Relaxed structures from a DFT study of a Si dangling bond (backed by two Si and one O) near the interface of HfO2/SiO2 on Si(001)

They can include metastable forms and reference structures, such as a clean host or a free molecule. Learned potentials proposed many of the starting structures, and made any amorphous part.

A reaction's end (H4Hf33O130Si122), relaxed in r2SCAN:
289
Lattice="10.8885 0 0 0 10.8885 0 1.0762 -0.3654 37.9438" pbc="T T T"
Si 4.157 9.62 0.035
O 2.857 2.735 0.085
O 8.341 8.139 0.158
Si 9.481 9.297 0.241
Si 4.034 3.859 0.309
Si 2.069 7.155 0.327
Si 1.598 1.734 0.448
Si 7.166 7.057 0.491
Si 7.54 1.841 0.611
Si 9.178 3.644 0.606
Si 0.275 8.194 1.515
Si 2.867 0.039 1.566
Si 5.562 8.37 1.592
Si 8.514 0.049 1.715
Si 5.677 2.799 1.668
Si 3.055 5.54 1.683
Si 0.113 2.831 1.838
Si 8.287 5.456 1.782
Si 4.251 1.393 2.958
Si 1.582 4.226 3.04
Si 9.797 6.844 2.966
Si 1.547 9.586 2.977
Si 7.017 9.603 2.993
Si 6.934 4.15 3.149
Si 4.391 6.906 3.051
Si 9.806 1.347 3.181
Si 2.938 2.791 4.348
Si 2.927 8.229 4.346
Si 8.404 8.216 4.329
Si 5.638 0.064 4.356
Si 8.358 2.748 4.425
Si 0.225 5.542 4.416
Si 0.271 -0.009 4.476
Si 5.646 5.54 4.491
Si 4.293 9.58 5.737
Si 1.617 1.421 5.766
Si 6.983 1.403 5.76
Si 4.26 4.142 5.768
Si 9.746 4.136 5.753
Si 1.582 6.896 5.756
Si 7.071 6.882 5.776
Si 9.733 9.547 5.768
Si 8.363 0.039 7.096
Si 2.962 0.061 7.135
Si 0.222 2.77 7.114
Si 5.641 2.781 7.109
Si 2.915 5.517 7.114
Si 8.401 5.494 7.14
Si 0.21 8.206 7.135
Si 5.67 8.231 7.115
Si 4.324 1.423 8.501
Si 9.722 1.401 8.458
Si 7.007 4.124 8.477
Si 1.57 4.157 8.474
Si 4.302 6.85 8.474
Si 9.754 6.85 8.516
Si 1.577 9.572 8.477
Si 7.032 9.586 8.488
Si 11.062 0.017 9.814
Si 8.352 2.746 9.836
Si 2.961 2.822 9.82
Si 5.654 5.484 9.846
Si 2.955 8.219 9.84
Si 5.698 0.064 9.853
Si 11.104 5.482 9.868
Si 8.374 8.215 9.862
Si 1.568 1.417 11.06
Si 9.69 4.121 11.182
Si 1.591 6.857 11.206
Si 6.996 6.852 11.211
Si 4.358 9.573 11.186
Si 7.033 1.395 11.274
Si 4.323 4.14 11.259
Si 9.712 9.572 11.255
Si 2.97 0.12 12.393
Si 11.066 2.691 12.423
Si 5.681 2.761 12.648
Si 2.968 5.547 12.596
Si 8.345 5.495 12.567
Si 5.685 8.215 12.623
Si 11.113 8.207 12.571
Si 8.334 -0.005 12.687
Si 1.534 4.072 13.708
Si 1.674 9.639 13.74
Si 4.284 1.343 13.925
Si 9.792 1.356 13.92
Si 9.738 6.846 13.931
Si 7.02 4.15 14.022
Si 4.26 6.946 14.042
Si 7.006 9.514 14.152
Si 2.626 2.543 15.062
Si 10.941 5.21 15.073
Si 0.562 0.212 15.161
Si 8.733 2.996 15.184
Si 3.282 8.798 15.215
Si 5.096 10.43 15.238
Si 5.855 5.79 15.309
Si 8.242 7.874 15.46
O 1.571 1.417 15.616
O 9.848 4.111 15.687
O 7.059 6.795 15.771
H 0.841 5.835 16.159
O 3.057 3.356 16.406
O 8.177 2.212 16.511
H 5.366 -0.026 16.64
O 11.199 10.271 16.563
O 5.124 5.42 16.722
O 2.486 8.667 16.682
O 8.907 8.119 16.957
Si 1.282 9.379 17.528
O 6.462 3.545 17.912
Si 7.857 2.727 18.009
Si 2.588 3.403 17.952
O 10.03 5.933 17.996
O 1.062 3.992 18.079
Si 5.31 4.659 18.123
Si 9.786 7.524 18.193
O 11.222 8.268 18.229
O 9.215 3.491 18.508
O 2.68 1.919 18.569
O 3.82 4.234 18.64
Si 10.496 4.511 18.642
O 1.968 10.275 18.692
O 7.467 1.503 18.968
O 5.947 5.579 19.3
Si 2.071 0.777 19.516
O 9.006 7.752 19.634
O 0.569 1.292 19.89
O 6.673 10.075 19.985
O 10.721 4.753 20.219
Si 7.54 0.549 20.255
O 9.135 0.254 20.451
Si 6.383 5.184 20.81
O 2.936 0.593 20.868
Si 10.399 1.035 21.056
O 7.827 4.53 21.093
Si 9.195 7.99 21.229
Hf 6.001 8.797 21.305
O 5.282 4.149 21.442
O 6.376 6.655 21.521
O 7.079 1.214 21.647
O 10.36 8.953 21.607
O 3.253 5.754 21.671
Hf 9.72 4.465 21.824
O 10.035 2.416 21.907
O 4.154 8.226 21.909
O 9.321 6.578 22.084
O 7.851 8.566 22.058
O 2.844 3.141 22.174
Si 3.887 4.36 22.197
O 1.553 7.694 22.157
O 11.063 0.282 22.334
Si 3.014 7.178 22.381
O 5.399 10.27 22.575
Hf 3.144 1.03 22.78
Hf 0.696 9.23 23.13
O 11.291 4.808 23.153
Hf 7.578 6.624 23.334
O 2.589 9.954 23.291
Hf 6.578 0.845 23.531
O 4.898 1.947 23.585
O 1.595 1.807 23.745
O 6.469 4.995 23.832
O 3.84 4.59 23.857
Hf 10.437 1.537 23.953
O 8.409 1.975 24.013
O 8.859 4.857 23.957
O 3.343 7.194 24.057
O 5.88 7.599 24.059
Hf 4.443 9.183 24.125
Hf 1.846 3.82 24.18
Hf 10.428 6.024 24.736
O 11.463 7.819 24.666
O 10.633 10.597 24.731
O 8.725 7.439 24.794
O 6.227 10.136 24.886
Hf 7.506 3.597 25.021
Hf 5.039 5.909 24.996
O 3.723 0.321 25.07
O 10.997 3.06 25.265
O 6.579 1.659 25.548
O 1.375 5.469 25.476
Hf 4.539 2.186 25.723
O 2.715 3.002 25.909
O 5.588 3.996 25.943
Hf 2.159 7.302 26.014
O 3.718 8.758 26.032
O 6.698 6.254 26.34
O 3.759 6.001 26.521
O 8.607 9.75 26.526
O 9.781 5.974 26.611
Hf 6.827 10.629 26.748
Hf 8.296 7.567 26.787
Hf 10.527 10.406 26.783
O 1.456 0.759 26.853
O 7.99 3.736 26.921
O 1.281 9.102 26.871
Hf 3.024 10.458 26.907
O 9.924 1.435 27.043
Hf 0.939 2.699 27.16
O 4.686 0.883 27.364
O 6.487 8.807 27.555
Hf 6.504 4.896 27.903
O 9.97 7.919 28.025
O 1.95 6.886 28.079
O 7.264 1.11 28.195
O 10.387 3.891 28.209
O 2.235 3.771 28.335
Hf 8.872 2.474 28.383
O 4.902 3.65 28.471
Hf 3.376 5.45 28.507
O 8.019 6.147 28.563
Hf 9.952 5.832 28.751
O 5.22 6.374 28.86
O 2.771 9.703 28.869
O 10.619 10.311 28.869
Hf 0.832 8.487 28.975
Hf 5.593 1.851 29.208
O 0.925 1.847 29.356
O 7.29 3.437 29.423
Hf 5.761 8.32 29.386
O 5.4 10.472 29.669
O 3.725 1.488 29.921
O 11.071 6.906 30.112
Hf 2.356 2.947 30.217
O 9.273 1.848 30.281
O 2.917 5.066 30.4
O 7.385 8.214 30.356
Hf 3.592 10.339 30.528
Hf 10.898 0.464 30.574
O 9.532 4.632 30.747
O 4.402 8.457 30.892
O 0.922 9.336 30.88
O 5.853 2.439 31.264
Hf 7.927 3.207 31.403
O 1.927 0.833 31.615
O 1.053 3.655 31.676
Si 7.714 8.371 31.929
Si 10.573 4.479 31.963
O 3.521 3.347 32.122
O 7.052 4.868 32.105
Hf 11.17 7.839 32.137
O 2.397 7.17 32.243
O 9.173 7.806 32.183
O 9.891 0.052 32.275
O 7.463 9.911 32.345
Si 4.83 2.52 32.531
Hf 2.515 5.151 32.482
O 7.814 1.664 32.647
O 11.231 5.787 32.629
O 6.497 7.55 32.725
O 3.165 9.791 32.701
Si 8.424 0.207 32.912
O 4.233 1.05 32.905
Si 2.706 0.425 33.006
O 4.721 5.902 32.976
Hf 4.049 7.922 32.956
O 9.737 3.574 33.066
Si 6.371 5.911 33.1
O 5.489 3.142 33.907
O 11.191 8.704 33.915
O 1.888 0.742 34.328
O 2.42 5.179 34.441
O 7.174 5.829 34.513
O 8.307 0.029 34.555
Si 9.932 3.445 34.726
O 3.384 7.609 34.79
O 11.425 2.823 35.077
O 8.674 2.545 35.223
O 9.246 7.471 35.218
O 3.404 2.533 35.32
O 9.608 4.913 35.281
Si 4.998 2.783 35.414
Si 2.424 6.451 35.448
Si 10.744 8.139 35.356
Si 1.874 1.907 35.467
Si 8.465 6.077 35.486
Si 7.915 1.181 35.584
O 6.102 1.354 35.636
O 11.8 6.97 35.722
H 5.775 0.589 36.212
O 5.478 3.738 36.609
O 10.805 9.244 36.573
O 1.836 1.248 36.932
O 2.888 5.919 36.904
O 7.851 6.024 36.978
O 8.195 0.795 37.086
H 10.711 3.658 37.196
O 4.107 7.998 37.777

A reaction's end (H4Hf33O130Si122), relaxed in HSE06:
289
Lattice="10.8885 0 0 0 10.8885 0 1.0762 -0.3654 37.9438" pbc="T T T"
O 2.861 2.72 0.162
O 8.325 8.109 0.217
Si 4.038 3.844 0.292
Si 9.469 9.261 0.267
Si 1.601 1.723 0.425
Si 2.01 7.05 0.373
Si 4.109 9.388 0.428
Si 7.206 6.971 0.501
Si 7.513 1.794 0.579
Si 9.18 3.569 0.623
Si 0.248 8.143 1.544
Si 2.832 0.049 1.624
Si 8.489 0.012 1.714
Si 5.677 2.776 1.661
Si 3.032 5.459 1.715
Si 5.637 8.192 1.747
Si 8.309 5.382 1.803
Si 0.106 2.757 1.857
Si 4.276 1.375 2.981
Si 9.79 6.791 2.996
Si 1.532 9.526 3
Si 7.039 9.569 3.047
Si 1.565 4.155 3.067
Si 4.346 6.797 3.126
Si 9.787 1.288 3.193
Si 6.928 4.101 3.161
Si 5.634 0.023 4.381
Si 2.931 2.737 4.373
Si 8.353 2.702 4.434
Si 0.218 5.486 4.436
Si 2.917 8.184 4.381
Si 8.409 8.162 4.365
Si 5.647 5.464 4.533
Si 0.26 10.831 4.492
Si 1.61 1.37 5.782
Si 6.985 1.36 5.776
Si 4.253 4.078 5.798
Si 9.737 4.087 5.767
Si 1.571 6.842 5.776
Si 7.062 6.834 5.798
Si 4.289 9.539 5.757
Si 9.737 9.494 5.791
Si 8.365 -0.006 7.105
Si 0.216 2.725 7.123
Si 5.639 2.727 7.13
Si 2.912 5.47 7.127
Si 5.665 8.188 7.129
Si 2.955 0.015 7.15
Si 8.396 5.446 7.154
Si 0.209 8.155 7.155
Si 4.317 1.377 8.514
Si 9.719 1.359 8.465
Si 1.563 4.113 8.481
Si 7.002 4.08 8.487
Si 4.296 6.807 8.482
Si 9.747 6.804 8.527
Si 1.573 9.526 8.488
Si 7.03 9.545 8.494
Si 11.059 -0.024 9.815
Si 8.349 2.705 9.839
Si 2.957 2.783 9.824
Si 5.65 5.443 9.847
Si 2.954 8.179 9.845
Si 5.696 0.022 9.857
Si 11.101 5.44 9.873
Si 8.37 8.175 9.864
Si 1.563 1.378 11.057
Si 9.685 4.083 11.182
Si 1.588 6.82 11.204
Si 6.989 6.815 11.207
Si 4.356 9.534 11.186
Si 7.028 1.357 11.274
Si 4.318 4.104 11.258
Si 9.708 9.535 11.252
Si 2.97 0.086 12.386
Si 11.062 2.652 12.415
Si 5.677 2.728 12.641
Si 2.969 5.517 12.589
Si 8.34 5.462 12.556
Si 5.683 8.179 12.617
Si 11.111 8.172 12.562
Si 8.331 -0.042 12.679
Si 1.531 4.04 13.687
Si 1.672 9.606 13.727
Si 4.28 1.312 13.914
Si 9.785 1.322 13.909
Si 9.731 6.816 13.913
Si 7.013 4.123 14.007
Si 4.257 6.919 14.034
Si 7.005 9.477 14.137
Si 2.622 2.519 15.047
Si 10.933 5.177 15.045
Si 0.561 0.184 15.141
Si 8.723 2.966 15.165
Si 3.283 8.777 15.2
Si 5.098 10.398 15.214
Si 5.856 5.766 15.297
Si 8.243 7.846 15.448
O 1.567 1.392 15.577
O 9.838 4.082 15.642
O 7.063 6.767 15.745
H 0.829 5.797 16.135
O 3.037 3.335 16.388
O 8.17 2.197 16.497
O 11.209 10.254 16.544
H 5.375 -0.063 16.615
O 5.125 5.404 16.706
O 2.5 8.666 16.67
O 8.913 8.101 16.935
Si 1.293 9.373 17.516
Si 2.579 3.394 17.937
O 6.467 3.544 17.887
Si 7.858 2.725 17.993
O 10.04 5.933 17.98
O 1.062 3.998 18.068
Si 5.311 4.648 18.111
Si 9.794 7.521 18.179
O 11.231 8.26 18.201
O 9.216 3.496 18.472
O 2.657 1.914 18.552
O 3.821 4.216 18.61
Si 10.495 4.511 18.632
O 1.968 10.274 18.678
O 7.466 1.512 18.959
O 5.94 5.567 19.287
Si 2.059 0.774 19.509
O 9.025 7.765 19.615
O 11.444 1.274 19.882
O 6.659 10.091 19.971
Si 7.528 0.56 20.248
O 10.703 4.746 20.205
O 9.12 0.268 20.448
Si 6.373 5.198 20.804
O 2.925 0.612 20.856
Si 10.385 1.043 21.052
O 7.812 4.546 21.091
Si 9.195 8 21.214
Hf 5.991 8.812 21.294
O 5.267 4.177 21.439
O 6.365 6.673 21.498
O 7.064 1.224 21.635
O 10.352 8.958 21.613
O 3.242 5.782 21.672
Hf 9.707 4.479 21.821
O 10.029 2.427 21.893
O 4.147 8.249 21.881
O 7.847 8.568 22.028
O 9.31 6.587 22.06
O 2.842 3.172 22.175
Si 3.877 4.392 22.198
O 1.553 7.726 22.153
O 11.04 0.295 22.333
Si 3.012 7.211 22.374
O 5.412 10.274 22.576
Hf 3.128 1.058 22.77
O 11.269 4.821 23.148
Hf 0.694 9.255 23.13
Hf 7.571 6.65 23.32
O 2.59 9.982 23.279
Hf 6.573 0.866 23.524
O 4.882 1.952 23.572
O 1.579 1.839 23.72
O 6.463 5.028 23.828
Hf 10.431 1.563 23.949
O 3.833 4.622 23.852
O 8.847 4.883 23.943
O 8.4 2.003 24.002
O 3.344 7.233 24.046
O 5.875 7.626 24.044
Hf 4.439 9.214 24.127
Hf 1.836 3.849 24.178
Hf 10.417 6.051 24.728
O 11.455 7.848 24.661
O 10.635 10.633 24.735
O 8.719 7.455 24.78
O 6.215 10.173 24.894
Hf 7.493 3.626 25.017
Hf 5.037 5.937 24.993
O 3.707 0.347 25.07
O 10.998 3.081 25.26
O 6.568 1.696 25.526
O 1.368 5.503 25.455
Hf 4.53 2.205 25.707
O 2.707 3.024 25.893
O 5.578 4.025 25.934
Hf 2.15 7.333 26.012
O 3.703 8.791 26.026
O 6.691 6.286 26.333
O 3.747 6.043 26.51
O 8.606 9.782 26.52
O 9.78 6.013 26.605
Hf 6.823 -0.229 26.755
Hf 8.296 7.595 26.781
Hf 10.524 10.445 26.79
O 1.454 0.789 26.861
O 7.979 3.769 26.913
O 1.277 9.137 26.874
Hf 3.016 10.486 26.914
O 9.926 1.472 27.048
Hf 0.932 2.726 27.162
O 4.687 0.916 27.349
O 6.502 8.842 27.565
Hf 6.505 4.934 27.9
O 9.97 7.947 28.02
O 1.935 6.915 28.067
O 7.255 1.155 28.182
O 10.381 3.929 28.204
O 2.236 3.799 28.322
Hf 8.867 2.513 28.383
O 4.904 3.696 28.473
Hf 3.373 5.484 28.495
O 8.021 6.188 28.547
Hf 9.953 5.874 28.746
O 5.212 6.414 28.848
O 2.77 9.73 28.876
O 10.618 10.342 28.87
Hf 0.828 8.525 28.977
Hf 5.59 1.895 29.205
O 0.917 1.883 29.363
O 7.293 3.48 29.413
Hf 5.765 8.351 29.394
O 5.399 10.502 29.653
O 3.725 1.523 29.902
O 11.06 6.95 30.112
Hf 2.352 2.986 30.206
O 9.262 1.881 30.269
O 2.89 5.119 30.378
O 7.373 8.23 30.381
Hf 3.603 10.381 30.527
Hf 10.889 0.498 30.584
O 9.541 4.654 30.767
O 4.414 8.5 30.902
O 0.902 9.37 30.884
O 5.853 2.501 31.249
Hf 7.925 3.252 31.402
O 1.939 0.859 31.609
O 1.065 3.698 31.671
Si 7.715 8.42 31.946
Si 10.585 4.504 31.979
O 3.513 3.401 32.064
O 7.073 4.93 32.099
Hf 11.162 7.875 32.142
O 9.174 7.859 32.197
O 9.881 0.108 32.28
O 2.403 7.225 32.261
O 7.468 9.964 32.33
Si 4.827 2.605 32.517
Hf 2.52 5.199 32.462
O 7.82 1.719 32.638
O 11.246 5.824 32.617
O 3.208 9.851 32.702
O 6.513 7.6 32.765
Si 8.415 0.26 32.932
O 4.243 1.128 32.881
Si 2.736 0.483 32.998
O 4.737 5.966 32.955
Hf 4.06 7.967 32.964
O 9.786 3.6 33.096
Si 6.384 5.952 33.106
O 5.427 3.307 33.858
O 11.184 8.715 33.938
O 1.918 0.787 34.319
O 2.444 5.222 34.422
O 7.191 5.85 34.519
O 8.27 0.077 34.554
Si 9.993 3.441 34.754
O 3.421 7.635 34.821
O 11.514 2.885 35.104
O 3.488 2.524 35.346
O 8.8 2.509 35.272
O 9.631 4.91 35.309
O 9.264 7.46 35.259
Si 5.112 2.786 35.386
Si 2.451 6.471 35.443
Si 10.756 8.138 35.371
O 6.207 1.571 35.524
Si 1.957 1.948 35.46
Si 8.485 6.061 35.49
Si 7.819 1.247 35.569
O 11.834 6.994 35.736
O 5.436 3.785 36.633
O 10.802 9.215 36.617
O 1.872 1.251 36.919
O 2.876 5.905 36.907
O 7.859 6.002 36.986
O 8.152 0.792 37.072
H 10.733 3.623 37.235
H 5.832 9.596 37.162
O 4.1 7.893 37.901

A reaction's end (H4Hf33O130Si122), relaxed in HSE06:
289
Lattice="10.8885 0 0 0 10.8885 0 1.0762 -0.3654 37.9438" pbc="T T T"
O 2.866 2.753 0.16
O 8.365 8.096 0.222
Si 4.347 9.587 0.22
Si 4.041 3.876 0.291
Si 2.177 7.205 0.317
Si 9.5 9.254 0.258
Si 1.652 1.696 0.45
Si 7.189 7.011 0.528
Si 9.195 3.572 0.613
Si 7.511 1.803 0.666
Si 0.335 8.188 1.507
Si 2.924 0.014 1.592
Si 8.512 -0.005 1.724
Si 5.666 2.803 1.687
Si 3.074 5.537 1.687
Si 5.618 8.266 1.732
Si 0.134 2.759 1.843
Si 8.321 5.399 1.787
Si 9.846 6.811 2.948
Si 4.28 1.377 2.985
Si 1.592 4.202 3.025
Si 1.578 9.57 2.989
Si 4.396 6.83 3.125
Si 7.054 9.565 3.054
Si 9.805 1.307 3.188
Si 6.959 4.118 3.165
Si 2.949 2.773 4.35
Si 8.455 8.172 4.343
Si 5.661 0.041 4.38
Si 8.374 2.714 4.437
Si 0.247 5.509 4.415
Si 2.942 8.203 4.368
Si 0.284 -0.041 4.482
Si 5.671 5.481 4.534
Si 4.311 9.555 5.747
Si 1.629 1.399 5.763
Si 7.005 1.373 5.779
Si 4.274 4.094 5.792
Si 9.765 4.109 5.753
Si 7.098 6.85 5.784
Si 1.597 6.863 5.764
Si 9.764 9.508 5.783
Si 2.975 0.037 7.134
Si 8.388 0.005 7.099
Si 0.239 2.745 7.113
Si 5.657 2.741 7.126
Si 2.934 5.488 7.118
Si 8.422 5.462 7.145
Si 0.234 8.171 7.148
Si 5.693 8.204 7.114
Si 4.335 1.39 8.508
Si 9.741 1.375 8.456
Si 1.585 4.13 8.473
Si 7.023 4.096 8.477
Si 4.321 6.824 8.47
Si 9.77 6.82 8.52
Si 1.596 9.546 8.477
Si 7.05 9.558 8.487
Si 5.713 0.034 9.85
Si 11.079 -0.009 9.807
Si 8.368 2.718 9.83
Si 2.975 2.797 9.817
Si 5.67 5.458 9.839
Si 2.976 8.196 9.834
Si 11.121 5.455 9.866
Si 8.389 8.188 9.857
Si 1.581 1.392 11.052
Si 9.704 4.096 11.173
Si 1.608 6.835 11.195
Si 7.008 6.828 11.2
Si 4.375 9.548 11.181
Si 9.727 9.549 11.244
Si 7.046 1.37 11.265
Si 4.337 4.118 11.25
Si 2.986 0.099 12.38
Si 11.077 2.665 12.409
Si 8.357 5.474 12.55
Si 5.693 2.74 12.634
Si 2.985 5.528 12.582
Si 5.699 8.19 12.611
Si 11.128 8.184 12.554
Si 8.347 -0.03 12.672
Si 1.545 4.053 13.683
Si 1.687 9.617 13.72
Si 4.295 1.325 13.911
Si 9.799 1.335 13.903
Si 9.747 6.828 13.909
Si 7.029 4.135 13.999
Si 4.272 6.93 14.029
Si 7.019 9.489 14.131
Si 2.633 2.528 15.041
Si 10.947 5.188 15.042
Si 0.574 0.194 15.133
Si 8.737 2.978 15.16
Si 3.296 8.786 15.195
Si 5.111 10.409 15.21
Si 5.87 5.775 15.291
Si 8.254 7.856 15.442
O 1.579 1.4 15.574
O 9.852 4.092 15.643
O 7.074 6.776 15.744
H 0.839 5.807 16.135
O 3.042 3.341 16.388
O 8.178 2.209 16.491
O 11.217 10.261 16.536
H 5.388 -0.054 16.612
O 5.139 5.407 16.701
O 2.509 8.672 16.665
O 8.919 8.109 16.934
Si 1.299 9.378 17.507
Si 2.581 3.401 17.933
O 6.468 3.541 17.894
Si 7.863 2.727 17.988
O 10.044 5.939 17.984
O 1.065 4.005 18.071
Si 5.314 4.65 18.105
Si 9.8 7.528 18.176
O 11.237 8.268 18.199
O 9.216 3.501 18.473
O 2.656 1.923 18.556
O 3.823 4.223 18.607
Si 10.496 4.516 18.631
O 1.971 10.279 18.673
O 7.478 1.509 18.953
O 5.939 5.568 19.287
Si 2.056 0.778 19.503
O 9.03 7.769 19.615
O 11.438 1.274 19.878
O 6.656 10.091 19.968
Si 7.526 0.56 20.243
O 10.698 4.746 20.207
O 9.115 0.262 20.456
Si 6.362 5.193 20.804
O 2.919 0.613 20.854
Si 10.383 1.04 21.05
O 7.802 4.544 21.099
Si 9.187 7.996 21.215
Hf 5.983 8.808 21.284
O 5.255 4.172 21.439
O 6.349 6.666 21.503
O 7.054 1.226 21.628
O 10.337 8.958 21.628
O 3.232 5.779 21.675
Hf 9.699 4.475 21.817
O 10.023 2.423 21.893
O 4.142 8.246 21.895
O 7.833 8.561 22.024
O 9.301 6.583 22.063
O 2.826 3.171 22.176
Si 3.866 4.387 22.199
O 1.545 7.725 22.153
O 11.044 0.295 22.331
Si 3.003 7.207 22.378
O 5.412 10.265 22.571
Hf 3.111 1.056 22.766
Hf 0.686 9.253 23.132
O 11.257 4.819 23.151
Hf 7.557 6.64 23.318
O 2.584 9.979 23.279
Hf 6.561 0.865 23.515
O 4.867 1.945 23.567
O 1.568 1.839 23.727
O 6.451 5.019 23.836
Hf 10.42 1.561 23.944
O 3.822 4.615 23.855
O 8.835 4.878 23.945
O 8.389 1.999 24.002
O 3.331 7.225 24.05
O 5.865 7.615 24.054
Hf 4.432 9.206 24.121
Hf 1.825 3.847 24.18
Hf 10.405 6.048 24.725
O 11.443 7.843 24.662
O 10.623 10.631 24.733
O 8.704 7.448 24.781
O 6.202 10.171 24.889
Hf 7.484 3.62 25.023
Hf 5.024 5.93 24.999
O 3.692 0.345 25.074
O 10.982 3.077 25.263
O 6.553 1.692 25.521
O 1.353 5.498 25.458
Hf 4.514 2.201 25.703
O 2.692 3.021 25.896
O 5.566 4.019 25.942
Hf 2.138 7.328 26.013
O 3.69 8.787 26.024
O 6.678 6.279 26.341
O 3.732 6.035 26.515
O 8.593 9.777 26.518
O 9.765 6.004 26.604
Hf 6.812 -0.23 26.747
Hf 8.28 7.59 26.779
Hf 10.511 10.44 26.788
O 1.438 0.786 26.866
O 7.964 3.758 26.922
O 1.262 9.132 26.873
Hf 3.003 10.482 26.91
O 9.909 1.466 27.053
Hf 0.913 2.72 27.161
O 4.67 0.917 27.35
O 6.484 8.84 27.557
Hf 6.49 4.925 27.906
O 9.956 7.939 28.017
O 1.918 6.907 28.069
O 7.236 1.151 28.18
O 10.361 3.921 28.219
O 2.217 3.785 28.326
Hf 8.85 2.501 28.394
O 4.887 3.696 28.484
Hf 3.355 5.47 28.501
O 8.009 6.176 28.555
Hf 9.94 5.869 28.736
O 5.193 6.408 28.851
O 2.749 9.726 28.873
O 10.602 10.331 28.869
Hf 11.701 8.515 28.977
Hf 5.568 1.884 29.204
O 0.883 1.877 29.376
O 7.277 3.471 29.424
Hf 5.742 8.348 29.383
O 5.379 10.505 29.651
O 3.7 1.523 29.903
O 11.038 6.936 30.111
Hf 2.321 2.981 30.218
O 9.223 1.848 30.282
O 2.848 5.109 30.38
O 7.351 8.222 30.37
Hf 3.581 10.382 30.523
Hf 10.87 0.482 30.585
O 9.521 4.602 30.829
O 4.392 8.498 30.886
O 0.882 9.359 30.884
O 5.845 2.47 31.257
Hf 7.902 3.237 31.41
O 1.919 0.854 31.614
O 1.052 3.671 31.715
Si 7.697 8.41 31.933
Si 10.567 4.465 32.041
O 3.508 3.404 32.051
O 7.053 4.912 32.111
Hf 11.147 7.852 32.139
O 2.386 7.21 32.244
O 9.158 7.858 32.185
O 9.869 0.095 32.291
O 7.449 9.96 32.307
Si 4.81 2.6 32.515
Hf 2.503 5.191 32.477
O 11.224 5.804 32.643
O 7.814 1.719 32.697
O 3.195 9.85 32.687
O 6.503 7.59 32.759
Si 8.399 0.241 32.92
O 4.222 1.131 32.895
Hf 4.046 7.963 32.944
Si 2.718 0.477 33.002
O 4.723 5.963 32.956
Si 6.369 5.944 33.114
O 9.784 3.562 33.177
O 5.406 3.319 33.851
O 11.173 8.689 33.933
O 1.908 0.778 34.328
O 2.449 5.235 34.436
O 7.173 5.84 34.528
O 8.242 0.03 34.551
Si 9.988 3.405 34.828
O 3.393 7.674 34.785
O 11.513 2.863 35.156
O 9.266 7.423 35.25
O 3.471 2.534 35.346
O 8.844 2.408 35.414
Si 5.083 2.81 35.377
O 9.566 4.856 35.377
Si 2.463 6.499 35.443
Si 10.749 8.117 35.372
Si 7.759 1.223 35.502
O 6.179 1.576 35.481
Si 1.958 1.921 35.49
Si 8.453 6.052 35.521
O 11.834 6.983 35.75
O 5.45 3.787 36.62
O 10.782 9.216 36.596
O 1.908 1.215 36.938
O 2.966 5.995 36.895
O 7.825 6.04 37.01
O 7.932 0.642 37.096
H 10.714 3.586 37.207
H 7.233 -0.078 37.313
O 4.27 8.017 37.797
